Relaxed structures from a DFT study of W(CH2) adsorbed on W(110)

They can include metastable forms and reference structures, such as a clean host or a free molecule. Learned potentials proposed many of the starting structures, and made any amorphous part.

A slab (CH2W65), relaxed in rev-vdW-DF2 with the first 32 atoms held:
68
Lattice="10.9878 0 0 -3.6626 10.3594 0 0 0 22.5" pbc="T T F"
W 0 0 6
W 2.747 0 6
W 5.494 0 6
W 8.241 0 6
W -0.916 2.59 6
W 1.831 2.59 6
W 4.578 2.59 6
W 7.325 2.59 6
W -1.831 5.18 6
W 0.916 5.18 6
W 3.663 5.18 6
W 6.41 5.18 6
W -2.747 7.769 6
W 0 7.769 6
W 2.747 7.769 6
W 5.494 7.769 6
W 0.916 1.295 8.243
W 3.663 1.295 8.243
W 6.41 1.295 8.243
W 9.156 1.295 8.243
W 0 3.885 8.243
W 2.747 3.885 8.243
W 5.494 3.885 8.243
W 8.241 3.885 8.243
W -0.916 6.475 8.243
W 1.831 6.475 8.243
W 4.578 6.475 8.243
W 7.325 6.475 8.243
W -1.831 9.064 8.243
W 0.916 9.064 8.243
W 3.663 9.064 8.243
W 6.41 9.064 8.243
W 5.484 0 10.506
W 8.231 0.007 10.495
W 10.979 0.002 10.49
W -0.914 2.591 10.488
W 1.826 2.579 10.487
W 4.576 2.59 10.475
W 7.332 2.598 10.484
W -1.821 5.176 10.494
W 0.928 5.173 10.502
W 3.673 5.185 10.49
W 6.427 5.2 10.461
W 0.007 7.754 10.484
W 2.739 7.768 10.501
W 5.489 7.778 10.49
W 8.24 7.768 10.497
W -0.925 10.324 10.46
W 7.329 6.46 12.634
W -1.838 9.064 12.636
W 0.889 1.301 12.655
W 3.604 1.284 12.661
W 6.431 1.284 12.734
W 9.123 1.283 12.666
W 0.001 3.885 12.672
W 5.51 3.893 12.668
W 8.261 3.871 12.661
W -0.895 6.484 12.657
W 1.833 6.485 12.677
W 4.567 6.462 12.671
W 3.714 9.036 12.657
W 0.923 9.082 12.724
W 6.415 9.062 12.661
W 2.738 3.885 12.762
C 4.865 0.465 14.301
W 4.334 2.703 14.529
H 5.988 0.572 14.592
H 0.825 10.224 15.151

A slab (CH2W65), relaxed in rev-vdW-DF2 with the first 32 atoms held:
68
Lattice="10.9878 0 0 -3.6626 10.3594 0 0 0 22.5" pbc="T T F"
W 0 0 6
W 2.747 0 6
W 5.494 0 6
W 8.241 0 6
W -0.916 2.59 6
W 1.831 2.59 6
W 4.578 2.59 6
W 7.325 2.59 6
W -1.831 5.18 6
W 0.916 5.18 6
W 3.663 5.18 6
W 6.41 5.18 6
W -2.747 7.769 6
W 0 7.769 6
W 2.747 7.769 6
W 5.494 7.769 6
W 0.916 1.295 8.243
W 3.663 1.295 8.243
W 6.41 1.295 8.243
W 9.156 1.295 8.243
W 0 3.885 8.243
W 2.747 3.885 8.243
W 5.494 3.885 8.243
W 8.241 3.885 8.243
W -0.916 6.475 8.243
W 1.831 6.475 8.243
W 4.578 6.475 8.243
W 7.325 6.475 8.243
W -1.831 9.064 8.243
W 0.916 9.064 8.243
W 3.663 9.064 8.243
W 6.41 9.064 8.243
W 5.482 -0.001 10.491
W 8.221 0.014 10.501
W 10.977 0.002 10.49
W -0.913 2.588 10.49
W 1.831 2.576 10.489
W 4.592 2.58 10.48
W 7.322 2.602 10.491
W -1.82 5.175 10.494
W 0.926 5.172 10.496
W 3.675 5.184 10.489
W 6.423 5.205 10.455
W 0.008 7.761 10.494
W 2.75 7.768 10.49
W 5.488 7.779 10.49
W 8.239 7.771 10.496
W -0.935 10.338 10.455
W 8.267 3.89 12.646
W 7.323 6.471 12.637
W 0.92 9.038 12.646
W -1.829 9.067 12.637
W 0.895 1.308 12.662
W 3.65 1.271 12.682
W 9.151 1.3 12.661
W 0.024 3.892 12.67
W 2.771 3.868 12.711
W 5.512 3.904 12.682
W 1.832 6.45 12.669
W -0.915 6.474 12.663
W 4.559 6.489 12.662
W 3.656 9.068 12.661
W 6.406 9.067 12.652
W 6.413 1.292 12.849
W 4.515 2.634 14.603
C 6.197 1.443 14.965
H 5.839 0.567 15.538
H 6.905 2.07 15.539

A slab (CH2W65), relaxed in rev-vdW-DF2 with the first 32 atoms held:
68
Lattice="10.9878 0 0 -3.6626 10.3594 0 0 0 22.5" pbc="T T F"
W 0 0 6
W 2.747 0 6
W 5.494 0 6
W 8.241 0 6
W -0.916 2.59 6
W 1.831 2.59 6
W 4.578 2.59 6
W 7.325 2.59 6
W -1.831 5.18 6
W 0.916 5.18 6
W 3.663 5.18 6
W 6.41 5.18 6
W -2.747 7.769 6
W 0 7.769 6
W 2.747 7.769 6
W 5.494 7.769 6
W 0.916 1.295 8.243
W 3.663 1.295 8.243
W 6.41 1.295 8.243
W 9.156 1.295 8.243
W 0 3.885 8.243
W 2.747 3.885 8.243
W 5.494 3.885 8.243
W 8.241 3.885 8.243
W -0.916 6.475 8.243
W 1.831 6.475 8.243
W 4.578 6.475 8.243
W 7.325 6.475 8.243
W -1.831 9.064 8.243
W 0.916 9.064 8.243
W 3.663 9.064 8.243
W 6.41 9.064 8.243
W 2.736 0.004 10.494
W 10.976 0.007 10.502
W -0.91 2.601 10.487
W 1.83 2.588 10.488
W 4.572 2.582 10.484
W 7.328 2.59 10.475
W -1.822 5.215 10.46
W 0.925 5.177 10.49
W 3.673 5.173 10.495
W 6.421 5.18 10.506
W 0.001 7.771 10.497
W 2.752 7.761 10.49
W 5.502 7.771 10.502
W 8.234 7.785 10.484
W 1.814 10.339 10.461
W 4.568 10.354 10.49
W -0.909 6.475 12.636
W 0.912 9.079 12.634
W 0.914 1.295 12.672
W 3.643 1.308 12.661
W 6.394 1.287 12.668
W 0.027 3.878 12.655
W 2.781 3.896 12.666
W 5.472 3.895 12.733
W 8.3 3.896 12.661
W 1.826 6.476 12.661
W 4.527 6.502 12.657
W 7.319 6.458 12.725
W -1.852 9.055 12.657
W 3.674 9.077 12.671
W 6.408 9.054 12.676
W 9.165 1.295 12.763
C 7.041 4.718 14.302
W 7.568 2.478 14.528
H 5.915 4.618 14.59
H 7.42 5.307 15.159

A slab (CH2W65), relaxed in rev-vdW-DF2 with the first 32 atoms held:
68
Lattice="10.9878 0 0 -3.6626 10.3594 0 0 0 22.5" pbc="T T F"
W 0 0 6
W 2.747 0 6
W 5.494 0 6
W 8.241 0 6
W -0.916 2.59 6
W 1.831 2.59 6
W 4.578 2.59 6
W 7.325 2.59 6
W -1.831 5.18 6
W 0.916 5.18 6
W 3.663 5.18 6
W 6.41 5.18 6
W -2.747 7.769 6
W 0 7.769 6
W 2.747 7.769 6
W 5.494 7.769 6
W 0.916 1.295 8.243
W 3.663 1.295 8.243
W 6.41 1.295 8.243
W 9.156 1.295 8.243
W 0 3.885 8.243
W 2.747 3.885 8.243
W 5.494 3.885 8.243
W 8.241 3.885 8.243
W -0.916 6.475 8.243
W 1.831 6.475 8.243
W 4.578 6.475 8.243
W 7.325 6.475 8.243
W -1.831 9.064 8.243
W 0.916 9.064 8.243
W 3.663 9.064 8.243
W 6.41 9.064 8.243
W 5.499 0.009 10.484
W 8.255 0.023 10.461
W -0.916 2.589 10.497
W 1.837 2.582 10.49
W 4.579 2.592 10.489
W 7.318 2.599 10.494
W 0.885 5.159 10.461
W 3.654 5.171 10.487
W 6.399 5.189 10.502
W 9.139 5.181 10.484
W 0.004 7.76 10.506
W 2.747 7.767 10.475
W 5.495 7.781 10.49
W 8.242 7.761 10.502
W -3.653 10.357 10.49
W -0.906 10.352 10.495
W 9.142 1.293 12.634
W 0.001 3.878 12.635
W 0.912 1.299 12.661
W 3.663 1.258 12.666
W 6.39 1.309 12.661
W 2.762 3.862 12.655
W 5.494 3.886 12.672
W 8.243 3.907 12.657
W 1.84 6.415 12.661
W -0.902 6.487 12.725
W 7.334 6.479 12.676
W 6.402 9.049 12.671
W -1.875 9.104 12.657
W 0.9 9.081 12.733
W 3.665 9.082 12.668
W 4.581 6.466 12.763
C 0.647 7.328 14.301
W 2.934 7.576 14.528
H 0.371 8.424 14.592
H 0.205 6.773 15.15

A slab (CH2W65), relaxed in rev-vdW-DF2 with the first 32 atoms held:
68
Lattice="10.9878 0 0 -3.6626 10.3594 0 0 0 22.5" pbc="T T F"
W 0 0 6
W 2.747 0 6
W 5.494 0 6
W 8.241 0 6
W -0.916 2.59 6
W 1.831 2.59 6
W 4.578 2.59 6
W 7.325 2.59 6
W -1.831 5.18 6
W 0.916 5.18 6
W 3.663 5.18 6
W 6.41 5.18 6
W -2.747 7.769 6
W 0 7.769 6
W 2.747 7.769 6
W 5.494 7.769 6
W 0.916 1.295 8.243
W 3.663 1.295 8.243
W 6.41 1.295 8.243
W 9.156 1.295 8.243
W 0 3.885 8.243
W 2.747 3.885 8.243
W 5.494 3.885 8.243
W 8.241 3.885 8.243
W -0.916 6.475 8.243
W 1.831 6.475 8.243
W 4.578 6.475 8.243
W 7.325 6.475 8.243
W -1.831 9.064 8.243
W 0.916 9.064 8.243
W 3.663 9.064 8.243
W 6.41 9.064 8.243
W 2.748 0.012 10.49
W -0.91 2.599 10.484
W 1.845 2.613 10.461
W 4.588 2.588 10.49
W 7.335 2.583 10.495
W -1.83 5.181 10.488
W 0.909 5.188 10.494
W 3.662 5.179 10.497
W 6.415 5.172 10.49
W 5.464 7.749 10.461
W -0.01 7.779 10.502
W 2.73 7.771 10.484
W 8.232 7.761 10.487
W 4.582 10.35 10.506
W -3.662 10.357 10.475
W 1.833 10.351 10.502
W 2.732 3.883 12.634
W 4.58 6.468 12.636
W 0.918 1.312 12.668
W 3.655 1.279 12.671
W 6.366 1.334 12.657
W 9.139 1.312 12.734
W 8.241 3.849 12.666
W -0.019 3.899 12.661
W 5.49 3.889 12.661
W -0.916 6.476 12.672
W 1.833 6.497 12.657
W 7.34 6.452 12.655
W 6.419 9.005 12.66
W 0.925 9.069 12.676
W 3.677 9.076 12.725
W -1.828 9.056 12.762
C 5.228 9.92 14.303
W -3.475 10.165 14.528
H 8.615 0.656 14.593
H 4.787 9.365 15.153
